Relaxed surfaces of NaGeB3 (Pa-3)

Miller indices refer to the conventional cell with roughly a = 7.9 Å. A slab's termination, or an adsorbate's site, needn't be the most stable one. Unless it was free, the lattice is the bulk crystal's, which may come from another functional.

A (111) slab (72 B, 24 Ge and 24 Na atoms), relaxed in r2SCAN:
120
Lattice="11.1362 0 0 5.5681 9.6443 0 0 0 27.6642" pbc="T T F"
Na 11.136 6.43 7.498
Ge 5.723 0.032 7.771
Ge 2.734 4.672 7.771
Ge 8.247 4.941 7.771
Ge 0 0 7.942
Na 8.424 1.542 8.022
Na 2.691 1.578 8.022
Na 5.589 6.524 8.022
B 5.705 2.175 8.498
B 4.599 3.616 8.498
B 10.141 3.787 8.46
B 6.4 3.853 8.498
B 13.922 6.889 8.46
B 9.346 8.612 8.46
B 11.953 3.687 8.583
B 8.353 7.093 8.583
B 13.103 8.508 8.583
B 10.998 2.182 8.739
B 14.883 8.434 8.739
B 7.527 8.673 8.739
B 10.999 4.449 9.813
B 12.92 7.301 9.813
B 9.49 7.539 9.813
B 4.831 2.518 9.935
B 6.54 2.925 9.935
B 5.333 4.201 9.935
B 10.001 3.012 10.001
B 14.663 7.155 10.001
B 8.744 9.121 10.001
B 11.701 2.896 10.212
B 7.793 7.707 10.212
B 13.914 8.686 10.212
Ge 11.136 6.43 10.445
Na 13.483 4.682 10.587
Na 8.45 5.271 10.587
Na 11.477 9.335 10.587
Na 0 0 10.662
Ge 3.737 1.138 11.153
Ge 8.282 2.667 11.153
Ge 4.685 5.839 11.153
Ge 8.365 0.424 11.925
Ge 1.753 2.188 11.925
Ge 6.587 7.032 11.925
Na 5.568 3.215 12.281
Na 10.776 3.34 12.822
Ge 11.136 6.43 12.804
Na 13.992 7.663 12.822
Na 8.64 8.286 12.822
B 4.892 0.405 12.869
B 8.34 4.034 12.869
B 3.473 5.206 12.869
B 10.128 0.149 13.121
B 0.633 0.799 13.121
B 5.943 8.697 13.121
B 6.598 0.151 13.154
B 2.4 3.855 13.154
B 7.707 5.639 13.154
B 9.399 5.361 13.437
B 12.93 5.46 13.437
B 11.079 8.468 13.437
B 5.625 1.176 14.227
B 3.774 4.185 14.227
B 7.305 4.284 14.227
B 10.761 0.947 14.543
B 8.998 4.006 14.51
B 14.305 5.789 14.51
B 16.072 8.846 14.543
B 6.576 9.496 14.543
B 10.106 9.494 14.51
Na 8.064 1.358 14.842
Na 2.712 1.982 14.842
B 13.231 4.439 14.795
B 8.364 5.61 14.795
Na 5.928 6.304 14.842
B 11.813 9.239 14.795
Ge 5.568 3.215 14.86
Na 11.136 6.43 15.383
Ge 10.118 2.612 15.739
Ge 14.952 7.456 15.739
Ge 8.339 9.22 15.739
Ge 12.019 3.805 16.511
Ge 8.422 6.977 16.511
Ge 12.967 8.506 16.511
Na 0 0 17.003
Na 5.228 0.309 17.077
Na 8.255 4.373 17.077
Na 3.222 4.962 17.077
Ge 5.568 3.215 17.219
B 2.79 0.959 17.452
B 8.911 1.937 17.452
B 5.003 6.749 17.452
B 7.96 0.523 17.663
B 2.041 2.489 17.663
B 11.371 5.443 17.729
B 6.703 6.632 17.663
B 10.164 6.719 17.729
B 11.873 7.126 17.729
B 7.215 2.105 17.851
B 3.784 2.344 17.851
B 5.706 5.195 17.851
B 9.177 0.972 18.925
B 1.821 1.211 18.925
B 5.706 7.462 18.925
B 3.602 1.136 19.081
B 8.352 2.551 19.081
B 4.751 5.957 19.081
B 7.359 1.032 19.204
B 2.782 2.756 19.204
B 10.304 5.791 19.166
B 6.563 5.857 19.204
B 12.105 6.028 19.166
B 10.999 7.469 19.166
Na 11.115 3.12 19.642
Na 8.28 8.102 19.642
Na 14.013 8.066 19.642
Ge 0 0 19.723
Ge 8.457 4.704 19.894
Ge 13.971 4.972 19.894
Ge 10.981 9.613 19.894
Na 5.568 3.215 20.167

A (100) slab (48 B, 16 Ge and 16 Na atoms), relaxed in r2SCAN:
80
Lattice="7.8745 0 0 0 7.8745 0 0 0 30.1412" pbc="T T F"
Na 5.9 2.129 7.173
Na 5.912 6.066 7.173
B 7.499 0.191 8.035
B 4.313 4.128 8.035
Ge 3.114 0.797 8.612
Ge 0.823 4.734 8.612
B 1.114 0.305 8.891
B 3.737 2.745 8.876
B 2.824 4.242 8.891
B 0.2 6.683 8.876
B 7.589 1.189 9.445
B 4.223 5.126 9.445
B 5.193 3.664 9.456
B 6.618 7.601 9.456
Ge 7.221 3.248 9.827
Ge 4.591 7.185 9.827
B 3.716 3.683 10.358
B 0.221 7.62 10.358
Na 1.638 1.767 11.001
Na 2.3 5.705 11.001
Na 5.679 1.754 11.32
Na 6.132 5.691 11.32
B 7.64 3.71 11.911
B 4.171 7.647 11.911
Ge 3.245 3.231 12.423
Ge 0.692 7.168 12.423
B 3.696 1.189 12.85
B 1.201 3.677 12.888
B 0.241 5.126 12.85
B 2.737 7.614 12.888
B 5.124 0.258 13.329
B 6.688 4.195 13.329
B 7.645 2.742 13.359
B 4.167 6.68 13.359
Ge 7.185 0.684 13.778
Ge 4.626 4.621 13.778
B 3.677 0.23 14.301
B 0.26 4.168 14.301
Na 1.741 2.175 14.878
Na 2.196 6.113 14.878
Na 5.678 2.175 15.264
Na 6.133 6.113 15.264
B 7.614 0.23 15.84
B 4.197 4.168 15.84
Ge 3.248 0.684 16.363
Ge 0.689 4.621 16.363
B 1.186 0.258 16.812
B 3.707 2.742 16.783
B 2.751 4.195 16.812
B 0.23 6.68 16.783
B 7.633 1.189 17.291
B 5.138 3.677 17.253
B 4.179 5.126 17.291
B 6.674 7.614 17.253
Ge 7.183 3.231 17.718
Ge 4.629 7.168 17.718
B 3.703 3.71 18.23
B 0.234 7.647 18.23
Na 1.742 1.754 18.821
Na 2.195 5.691 18.821
Na 5.575 1.767 19.14
Na 6.237 5.705 19.14
B 7.653 3.683 19.784
B 4.159 7.62 19.784
Ge 3.284 3.248 20.314
Ge 0.654 7.185 20.314
B 3.651 1.189 20.696
B 1.256 3.664 20.685
B 0.286 5.126 20.696
B 2.681 7.601 20.685
B 5.051 0.305 21.25
B 7.674 2.745 21.266
B 6.761 4.242 21.25
B 4.137 6.683 21.266
Ge 7.052 0.797 21.529
Ge 4.76 4.734 21.529
B 3.562 0.191 22.106
B 0.375 4.128 22.106
Na 1.962 2.129 22.969
Na 1.975 6.066 22.969

A (221) slab (96 B, 32 Ge and 32 Na atoms), relaxed in r2SCAN with the first 68 atoms held:
160
Lattice="11.1362 0 0 5.5681 16.7044 0 0 0 27.4209" pbc="T T F"
Ge 0.974 0.649 11.742
B 4.891 3.802 11.788
B 11.794 4.274 11.935
B 14.27 9.482 11.891
B 6.595 3.711 12.127
B 10.129 3.692 12.099
B 3.791 7.881 12.064
B 7.326 7.913 12.055
Na 5.871 10.007 12.097
Ge 8.352 13.038 12.136
Na 3.087 2.058 12.24
B 8.333 9.359 12.239
Na 8.352 1.554 12.382
B 11.486 2.596 12.41
B 9.029 7.771 12.375
Na 11.136 10.309 12.525
B 13.262 8.23 12.558
Ge 14.894 11.415 12.595
Ge 5.568 0.325 12.66
B 5.549 2.473 12.757
B 5.587 4.951 12.892
Ge 5.568 7.1 12.99
Ge 12.947 12.713 13.054
Na 5.568 13.819 13.124
B 14.578 15.898 13.092
B 10.787 4.829 13.24
Na 2.784 5.871 13.267
B 7.675 16.358 13.274
Na 8.05 5.366 13.41
B 8.371 14.77 13.411
B 4.542 3.713 13.523
Ge 8.352 11.091 13.513
B 12.143 3.732 13.55
Na 10.834 14.122 13.552
B 9.379 16.216 13.595
B 12.913 16.248 13.586
B 10.478 3.15 13.715
B 13.571 14.647 13.758
B 6.245 3.622 13.861
Ge 10.163 6.775 13.908
Ge 12.11 8.073 14.367
B 4.891 11.226 14.413
B 8.701 0.201 14.516
B 11.794 11.698 14.56
Na 0.303 0.726 14.722
B 10.129 11.116 14.724
B 7.326 15.337 14.68
B 14.928 15.305 14.689
Ge 2.784 3.758 14.761
B 6.595 11.136 14.752
B 2.765 0.078 14.864
Na 14.223 9.482 14.865
Na 8.352 8.978 15.007
B 11.486 10.02 15.034
B 9.029 15.195 15
Na 5.568 1.029 15.15
Ge 9.326 2.135 15.22
B 13.262 15.654 15.183
Ge 5.568 7.749 15.285
B 5.549 9.897 15.382
B 5.587 12.376 15.517
Ge 5.568 14.524 15.615
Ge 7.379 3.433 15.679
Na 11.136 4.539 15.749
B 9.01 6.618 15.716
B 13.243 7.078 15.899
B 10.787 12.253 15.865
Na 13.92 13.295 15.892
Ge 11.182 1.477 7.03
Na 11.237 15.752 7.499
B 3.513 0.875 7.912
Na 5.656 2.541 7.887
B 7.807 0.932 8.104
B 1.792 1.08 8.241
B 9.498 0.924 8.291
Ge 13.908 13.899 8.372
Na 5.538 15.56 8.37
Ge 8.227 14.129 8.545
B 14.011 16.111 8.51
B 8.217 16.254 8.621
B 3.08 1.96 9.182
B 10.194 13.281 9.241
B 6.379 13.27 9.295
Ge 5.713 9.51 9.406
Na 13.901 11.016 9.428
B 4.589 13.109 9.394
B 12.01 13.243 9.395
B 3.878 0.452 9.502
B 8.424 1.809 9.505
Na 8.401 11.088 9.463
B 7.359 0.354 9.598
Na 11.165 2.635 9.755
Ge 3.881 3.819 9.806
B 5.692 11.711 9.763
B 9.085 0.258 9.89
B 2.163 0.676 9.918
Ge 11.125 9.657 9.923
B 11.037 11.857 9.966
Na 5.959 6.11 10.125
B 11.058 14.331 10.337
Ge 11.157 16.427 10.385
B 3.649 8.617 10.524
B 7.52 8.823 10.614
B 5.319 14.065 10.604
Ge 2.155 5.195 10.668
Na 10.813 6.579 10.741
Ge 8.354 3.763 10.778
B 8.381 7.347 10.864
B 9.328 8.815 10.856
B 12.966 8.835 10.856
B 6.569 12.864 10.939
B 10.039 13.013 10.934
B 2.534 7.254 11.04
B 4.857 12.433 11.064
Na 13.484 14.757 11.059
Na 8.679 15.428 11.094
B 11.738 12.939 11.182
Ge 15.808 15.982 11.344
Na 5.258 4.985 15.715
Ge 2.758 1.753 16.095
B 2.854 5.558 16.114
B 7.317 6.922 16.103
B 3.824 7.035 16.111
B 4.601 11.046 16.245
B 8.037 5.32 16.315
B 10.348 10.586 16.33
B 12.065 11.047 16.281
B 6.379 10.983 16.412
Ge 10.106 14.174 16.582
B 10.47 1.923 16.92
Ge 12.112 15.734 17.022
B 1.016 1.677 17.199
B 4.45 1.899 17.215
B 6.073 2.669 17.176
B 8.505 7.63 17.156
B 2.819 7.777 17.305
B 9.291 6.051 17.382
B 13.005 6.202 17.439
Ge 13.898 10.396 17.381
B 11.129 0.408 17.512
Na 11.28 8.319 17.518
B 3.676 6.231 17.621
Na 8.071 15.959 17.587
B 6.019 0.983 17.714
B 7.516 6.264 17.688
Ge 8.742 9.757 17.718
Na 8.161 12.465 17.681
B 11.223 3.123 18.049
Na 5.766 8.869 18.032
B 9.743 1.054 18.277
Na 15.158 15.043 18.316
Ge 11.166 5.317 18.433
Ge 5.66 5.492 18.495
B 11.272 1.631 18.684
B 5.03 2.068 18.668
Na 2.775 3.746 18.653
B 6.716 2.09 18.768
B 5.895 3.518 18.813
Na 8.707 3.779 18.893
Ge 7.971 0.46 19.272

A (221) slab (96 B, 32 Ge and 32 Na atoms), relaxed in r2SCAN with the first 68 atoms held:
160
Lattice="11.1362 0 0 5.5681 16.7044 0 0 0 27.4209" pbc="T T F"
Ge 0.974 0.649 11.742
B 4.891 3.802 11.788
B 11.794 4.274 11.935
B 14.27 9.482 11.891
B 6.595 3.711 12.127
B 10.129 3.692 12.099
B 3.791 7.881 12.064
B 7.326 7.913 12.055
Na 5.871 10.007 12.097
Ge 8.352 13.038 12.136
Na 3.087 2.058 12.24
B 8.333 9.359 12.239
Na 8.352 1.554 12.382
B 11.486 2.596 12.41
B 9.029 7.771 12.375
Na 11.136 10.309 12.525
B 13.262 8.23 12.558
Ge 14.894 11.415 12.595
Ge 5.568 0.325 12.66
B 5.549 2.473 12.757
B 5.587 4.951 12.892
Ge 5.568 7.1 12.99
Ge 12.947 12.713 13.054
Na 5.568 13.819 13.124
B 14.578 15.898 13.092
B 10.787 4.829 13.24
Na 2.784 5.871 13.267
B 7.675 16.358 13.274
Na 8.05 5.366 13.41
B 8.371 14.77 13.411
B 4.542 3.713 13.523
Ge 8.352 11.091 13.513
B 12.143 3.732 13.55
Na 10.834 14.122 13.552
B 9.379 16.216 13.595
B 12.913 16.248 13.586
B 10.478 3.15 13.715
B 13.571 14.647 13.758
B 6.245 3.622 13.861
Ge 10.163 6.775 13.908
Ge 12.11 8.073 14.367
B 4.891 11.226 14.413
B 8.701 0.201 14.516
B 11.794 11.698 14.56
Na 0.303 0.726 14.722
B 10.129 11.116 14.724
B 7.326 15.337 14.68
B 14.928 15.305 14.689
Ge 2.784 3.758 14.761
B 6.595 11.136 14.752
B 2.765 0.078 14.864
Na 14.223 9.482 14.865
Na 8.352 8.978 15.007
B 11.486 10.02 15.034
B 9.029 15.195 15
Na 5.568 1.029 15.15
Ge 9.326 2.135 15.22
B 13.262 15.654 15.183
Ge 5.568 7.749 15.285
B 5.549 9.897 15.382
B 5.587 12.376 15.517
Ge 5.568 14.524 15.615
Ge 7.379 3.433 15.679
Na 11.136 4.539 15.749
B 9.01 6.618 15.716
B 13.243 7.078 15.899
B 10.787 12.253 15.865
Na 13.92 13.295 15.892
Ge 11.184 1.477 7.028
Na 11.228 15.707 7.525
B 3.5 0.883 7.919
Na 5.675 2.53 7.962
B 7.822 0.927 8.114
B 1.79 1.088 8.243
B 9.506 0.924 8.295
Na 5.536 15.545 8.346
Ge 13.909 13.897 8.371
Ge 8.226 14.129 8.52
B 14.013 16.104 8.514
B 8.213 16.256 8.619
B 3.081 1.97 9.189
B 6.383 13.273 9.302
B 10.19 13.285 9.251
Ge 5.713 9.516 9.406
Na 13.899 11.015 9.428
Na 8.403 11.09 9.434
B 4.59 13.11 9.401
B 12.011 13.244 9.404
B 3.88 0.452 9.5
B 8.43 1.809 9.513
B 7.358 0.351 9.601
Na 11.179 2.654 9.747
Ge 3.872 3.828 9.817
B 5.693 11.714 9.766
B 9.086 0.259 9.893
B 2.167 0.679 9.915
Ge 11.124 9.657 9.919
B 11.036 11.857 9.969
Na 5.943 6.128 10.123
B 11.057 14.329 10.346
Ge 11.154 16.424 10.389
B 3.642 8.614 10.524
B 7.522 8.829 10.618
B 5.321 14.065 10.609
Ge 2.136 5.205 10.66
Na 10.788 6.563 10.681
Ge 8.355 3.76 10.78
B 8.381 7.349 10.863
B 9.328 8.818 10.857
B 12.963 8.84 10.863
B 6.567 12.865 10.945
B 10.043 13.01 10.943
B 2.529 7.257 11.044
B 4.856 12.436 11.07
Na 13.486 14.754 11.059
Na 8.661 15.412 11.073
B 11.737 12.937 11.188
Ge 15.81 15.978 11.347
Na 5.251 4.977 15.731
Ge 2.736 1.764 16.136
B 2.856 5.576 16.138
B 7.303 6.923 16.111
B 3.831 7.05 16.117
B 8.038 5.331 16.335
B 10.325 10.625 16.342
B 4.612 11.05 16.255
B 12.067 11.035 16.282
Na 8.134 12.699 16.286
B 6.383 10.946 16.419
Ge 10.326 14.277 16.479
B 10.446 2.143 16.975
Ge 12.239 15.769 17.099
B 4.45 1.895 17.228
B 6.104 2.657 17.183
B 8.454 7.677 17.155
B 0.998 1.861 17.322
B 2.843 7.846 17.277
B 9.271 6.136 17.41
Ge 13.917 10.409 17.431
B 13.048 6.319 17.488
Na 7.839 15.898 17.529
B 3.688 6.262 17.634
Na 11.287 8.475 17.608
Ge 8.583 9.889 17.621
B 11.127 0.641 17.735
B 6.003 0.991 17.707
B 7.504 6.283 17.702
B 11.261 3.386 17.914
Na 5.563 8.883 18.048
Ge 11.205 5.438 18.228
Na 15.322 15.078 18.19
B 9.746 0.932 18.461
Ge 5.658 5.514 18.522
Na 2.787 3.736 18.606
B 10.945 2.043 18.732
B 5.034 2.058 18.678
B 6.716 2.072 18.776
B 5.891 3.518 18.777
Na 8.752 3.692 18.802
Ge 7.953 0.441 19.383
